Relaxed crystal structures

CsCaBr3 (Pm-3m), relaxed in r2SCAN:
{"group": "Pm-3m", "cell": {"a": 5.708}, "sites": [["Cs", "1a", 0, 0, 0], ["Ca", "1b", 0.5, 0.5, 0.5], ["Br", "3c", 0, 0.5, 0.5]]}

CsCaI3 (Pm-3m), relaxed in r2SCAN:
{"group": "Pm-3m", "cell": {"a": 6.174}, "sites": [["Cs", "1a", 0, 0, 0], ["Ca", "1b", 0.5, 0.5, 0.5], ["I", "3c", 0, 0.5, 0.5]]}

CsSrI3 (Pm-3m), relaxed in r2SCAN:
{"group": "Pm-3m", "cell": {"a": 6.426}, "sites": [["Cs", "1a", 0, 0, 0], ["Sr", "1b", 0.5, 0.5, 0.5], ["I", "3c", 0, 0.5, 0.5]]}

CsMgBr3 (Pm-3m), relaxed in r2SCAN:
{"group": "Pm-3m", "cell": {"a": 5.391}, "sites": [["Cs", "1a", 0, 0, 0], ["Mg", "1b", 0.5, 0.5, 0.5], ["Br", "3c", 0, 0.5, 0.5]]}

MgInCl3 (Pm-3m), relaxed in r2SCAN:
{"group": "Pm-3m", "cell": {"a": 4.973}, "sites": [["In", "1a", 0, 0, 0], ["Mg", "1b", 0.5, 0.5, 0.5], ["Cl", "3c", 0, 0.5, 0.5]]}

RbCaI3 (Pm-3m), relaxed in r2SCAN:
{"group": "Pm-3m", "cell": {"a": 6.152}, "sites": [["Rb", "1a", 0, 0, 0], ["Ca", "1b", 0.5, 0.5, 0.5], ["I", "3c", 0, 0.5, 0.5]]}

CsSnF3 (Pm-3m), relaxed in r2SCAN:
{"group": "Pm-3m", "cell": {"a": 4.734}, "sites": [["Cs", "1a", 0, 0, 0], ["Sn", "1b", 0.5, 0.5, 0.5], ["F", "3c", 0, 0.5, 0.5]]}

K3TeF (Pm-3m), relaxed in r2SCAN:
{"group": "Pm-3m", "cell": {"a": 5.256}, "sites": [["Te", "1a", 0, 0, 0], ["F", "1b", 0.5, 0.5, 0.5], ["K", "3c", 0, 0.5, 0.5]]}

LiBaI3 (Pm-3m), relaxed in r2SCAN:
{"group": "Pm-3m", "cell": {"a": 5.654}, "sites": [["Ba", "1a", 0, 0, 0], ["Li", "1b", 0.5, 0.5, 0.5], ["I", "3c", 0, 0.5, 0.5]]}
